Relaxed crystal structures

Co7PdN2 (P4/mmm), relaxed in r2SCAN:
{"group": "P4/mmm", "cell": {"a": 5.325, "c": 3.696}, "sites": [["Pd", "1a", 0, 0, 0], ["Co", "1c", 0.5, 0.5, 0], ["Co", "2f", 0, 0.5, 0], ["Co", "4k", 0.2652, 0.2652, 0.5], ["N", "2e", 0, 0.5, 0.5]]}
